Relaxed surfaces of UOS (P4/nmm)

Miller indices refer to the conventional cell with roughly a = 3.9 Å, c = 6.7 Å. A slab's termination, or an adsorbate's site, needn't be the most stable one. Unless it was free, the lattice is the bulk crystal's, which may come from another functional.

A (001) slab (4 O, 4 S and 4 U atoms, net moment 8 μB), relaxed in r2SCAN:
12
Lattice="3.8668 0 0 0 3.8668 0 0 0 26.9893" pbc="T T F"
S 2.9 2.9 7.656
U 0.967 0.967 8.809
O 2.9 0.967 10.145
O 0.967 2.9 10.145
U 2.9 2.9 11.478
S 0.967 0.967 12.568
S 2.9 2.9 14.421
U 0.967 0.967 15.511
O 2.9 0.967 16.845
O 0.967 2.9 16.845
U 2.9 2.9 18.18
S 0.967 0.967 19.333

A (100) slab (6 O, 6 S and 6 U atoms, net moment 12 μB), relaxed in r2SCAN:
18
Lattice="3.8668 0 0 0 6.69 0 0 0 25.087" pbc="T T F"
O 2.9 5.974 7.473
S 0.967 2.343 7.704
U 0.967 5.132 7.986
U 2.9 1.351 9.48
O 0.967 6.66 9.574
S 2.9 4.183 9.809
O 2.9 6.653 11.535
S 0.967 2.382 11.556
U 0.967 5.366 11.675
U 2.9 1.324 13.412
S 2.9 4.308 13.531
O 0.967 0.037 13.552
S 0.967 2.507 15.278
O 2.9 0.03 15.513
U 0.967 5.339 15.607
U 2.9 1.558 17.101
S 2.9 4.347 17.383
O 0.967 0.716 17.614

A (111) slab (10 O, 10 S and 10 U atoms, net moment 20 μB), relaxed in r2SCAN:
30
Lattice="5.4685 0 0 2.7342 7.2272 0 0 0 27.0788" pbc="T T F"
S 2.734 1.727 7.939
U 5.468 0.708 8.095
O 3.996 6.258 8.521
O 6.941 6.258 8.521
S 5.468 3.424 8.928
U 2.734 4.418 9.274
U 5.468 6.765 10.167
S 5.468 0.699 10.765
O 4.078 5.147 11.015
O 6.859 5.147 11.015
S 2.734 2.371 11.327
U 5.468 3.373 11.773
U 2.734 5.883 12.817
S 5.468 6.873 13.177
O 4.096 4.124 13.539
O 6.841 4.124 13.539
S 5.468 1.375 13.902
U 2.734 2.365 14.261
U 5.468 4.875 15.306
S 2.734 5.877 15.752
O 1.39 3.101 16.064
O 4.078 3.101 16.064
S 2.734 0.321 16.314
U 5.468 1.483 16.912
U 2.734 3.829 17.805
S 5.468 4.824 18.151
O 1.473 1.99 18.558
O 3.996 1.99 18.558
U 2.734 0.312 18.984
S 2.734 6.521 19.14

A (201) slab (12 O, 12 S and 12 U atoms, net moment 24 μB), relaxed in r2SCAN:
36
Lattice="3.8668 0 0 0 13.9276 0 0 0 27.0671" pbc="T T F"
S 2.9 1.24 7.766
O 0.967 4.65 8.153
U 2.9 3.89 8.668
O 2.9 12.353 8.971
U 0.967 13.77 9.227
S 2.9 7.929 9.592
S 0.967 2.547 10.261
U 2.9 10.789 10.483
O 2.9 5.045 10.589
O 0.967 11.926 10.735
U 0.967 6.513 11.003
S 2.9 0.349 11.449
S 0.967 9.174 11.981
U 2.9 3.315 12.293
O 0.967 4.542 12.572
O 2.9 11.475 12.624
U 0.967 12.832 12.99
S 2.9 6.852 13.184
S 0.967 1.708 13.883
U 2.9 9.655 14.078
O 0.967 11.013 14.443
O 2.9 4.018 14.496
U 0.967 5.245 14.774
S 2.9 13.313 15.086
S 0.967 8.211 15.618
U 2.9 2.047 16.064
O 2.9 10.561 16.332
O 0.967 3.515 16.478
U 0.967 11.698 16.584
S 2.9 6.013 16.806
S 0.967 0.631 17.475
U 2.9 8.717 17.84
O 0.967 10.134 18.096
U 0.967 4.67 18.4
O 2.9 3.91 18.914
S 0.967 7.32 19.301
